Relaxed structures: InVSe2

In InVSe2, one In atom in 9 was replaced by Zn or Cd. All runs used one cell of 36 atoms, in which the atoms and the lattice relaxed.

InVSe2 (P-6m2), relaxed in HSE06:
{"group": "P-6m2", "cell": {"a": 3.302, "c": 9.012}, "sites": [["In", "1a", 0, 0, 0], ["Se", "2g", 0, 0, 0.3295], ["V", "1f", "2/3", "1/3", 0.5]]}

Zn substituting for In in InVSe2 (P-6m2), 1 in 9, relaxed in r2SCAN:
{"group": "R3m", "cell": {"a": 9.981, "c": 26.849}, "sites": [["In", "3a", 0, 0, 0.3334], ["In", "3a", 0, 0, 0.6667], ["In", "18c", 0.0003, 0.3229, 0], ["Se", "3a", 0, 0, 0.1067], ["Se", "3a", 0, 0, 0.2236], ["Se", "3a", 0, 0, 0.4426], ["Se", "3a", 0, 0, 0.5575], ["Se", "3a", 0, 0, 0.7765], ["Se", "3a", 0, 0, 0.8931], ["Se", "18c", 0.0009, 0.3336, 0.4426], ["Se", "18c", 0.0011, 0.3343, 0.8908], ["V", "9b", 0.2204, 0.1102, 0.1659], ["V", "9b", 0.2211, 0.1105, 0.834], ["V", "9b", 0.2221, 0.4441, 0.1667], ["Zn", "3a", 0, 0, 0]]}

Zn substituting for In in InVSe2 (P-6m2), 1 in 9, relaxed in PBEsol:
{"group": "R3m", "cell": {"a": 9.818, "c": 26.598}, "sites": [["In", "3a", 0, 0, 0.3334], ["In", "3a", 0, 0, 0.6668], ["In", "18c", 0.0096, 0.3426, 0.6668], ["Se", "3a", 0, 0, 0.1059], ["Se", "3a", 0, 0, 0.2242], ["Se", "3a", 0, 0, 0.4418], ["Se", "3a", 0, 0, 0.5581], ["Se", "3a", 0, 0, 0.7756], ["Se", "3a", 0, 0, 0.8942], ["Se", "18c", 0.0002, 0.3323, 0.7752], ["Se", "18c", 0.0003, 0.3344, 0.8914], ["V", "9b", 0.1101, 0.2203, 0.8341], ["V", "9b", 0.1104, 0.2208, 0.1659], ["V", "9b", 0.1109, 0.5555, 0.1666], ["Zn", "3a", 0, 0, 0.0003]]}

Zn substituting for In in InVSe2 (P-6m2), 1 in 9, relaxed in HSE06:
{"group": "R3m", "cell": {"a": 9.877, "c": 26.733}, "sites": [["In", "3a", 0, 0, 0.3338], ["In", "3a", 0, 0, 0.6664], ["In", "18c", 0.0004, 0.3249, 0], ["Se", "3a", 0, 0, 0.1065], ["Se", "3a", 0, 0, 0.2237], ["Se", "3a", 0, 0, 0.4428], ["Se", "3a", 0, 0, 0.5572], ["Se", "3a", 0, 0, 0.7767], ["Se", "3a", 0, 0, 0.8931], ["Se", "18c", 0.001, 0.3338, 0.4427], ["Se", "18c", 0.0015, 0.3346, 0.8907], ["V", "9b", 0.2196, 0.1098, 0.1659], ["V", "9b", 0.2211, 0.1105, 0.8341], ["V", "9b", 0.2217, 0.4434, 0.1667], ["Zn", "3a", 0, 0, 0.9998]]}

Cd substituting for In in InVSe2 (P-6m2), 1 in 9, relaxed in r2SCAN:
{"group": "R3m", "cell": {"a": 9.994, "c": 26.936}, "sites": [["Cd", "3a", 0, 0, 0.9999], ["In", "3a", 0, 0, 0.3334], ["In", "3a", 0, 0, 0.6669], ["In", "18c", 0.0007, 0.3306, 0.0001], ["Se", "3a", 0, 0, 0.1082], ["Se", "3a", 0, 0, 0.2236], ["Se", "3a", 0, 0, 0.4426], ["Se", "3a", 0, 0, 0.5573], ["Se", "3a", 0, 0, 0.7765], ["Se", "3a", 0, 0, 0.8917], ["Se", "18c", 0.0001, 0.3327, 0.224], ["Se", "18c", 0.0006, 0.3334, 0.4427], ["V", "9b", 0.2215, 0.1107, 0.1662], ["V", "9b", 0.2221, 0.111, 0.8337], ["V", "9b", 0.2222, 0.4444, 0.1667]]}

Cd substituting for In in InVSe2 (P-6m2), 1 in 9, relaxed in PBEsol:
{"group": "R3m", "cell": {"a": 9.832, "c": 26.691}, "sites": [["Cd", "3a", 0, 0, 0.0001], ["In", "3a", 0, 0, 0.3333], ["In", "3a", 0, 0, 0.6668], ["In", "18c", 0.0034, 0.3363, 0.6667], ["Se", "3a", 0, 0, 0.1075], ["Se", "3a", 0, 0, 0.2242], ["Se", "3a", 0, 0, 0.442], ["Se", "3a", 0, 0, 0.558], ["Se", "3a", 0, 0, 0.7756], ["Se", "3a", 0, 0, 0.8925], ["Se", "18c", 0.0001, 0.334, 0.8913], ["Se", "18c", 0.0008, 0.334, 0.442], ["V", "9b", 0.1107, 0.2214, 0.8338], ["V", "9b", 0.1109, 0.2219, 0.1662], ["V", "9b", 0.1111, 0.5555, 0.1666]]}

Cd substituting for In in InVSe2 (P-6m2), 1 in 9, relaxed in HSE06:
{"group": "R3m", "cell": {"a": 9.893, "c": 26.842}, "sites": [["Cd", "3a", 0, 0, 0.9999], ["In", "3a", 0, 0, 0.3334], ["In", "3a", 0, 0, 0.6667], ["In", "18c", 0.0006, 0.3312, 0], ["Se", "3a", 0, 0, 0.1082], ["Se", "3a", 0, 0, 0.2235], ["Se", "3a", 0, 0, 0.4428], ["Se", "3a", 0, 0, 0.5571], ["Se", "3a", 0, 0, 0.7767], ["Se", "3a", 0, 0, 0.8916], ["Se", "18c", 0.0002, 0.3326, 0.2238], ["Se", "18c", 0.0008, 0.3335, 0.4428], ["V", "9b", 0.2213, 0.1107, 0.1662], ["V", "9b", 0.2221, 0.4442, 0.1667], ["V", "9b", 0.2221, 0.1111, 0.8338]]}
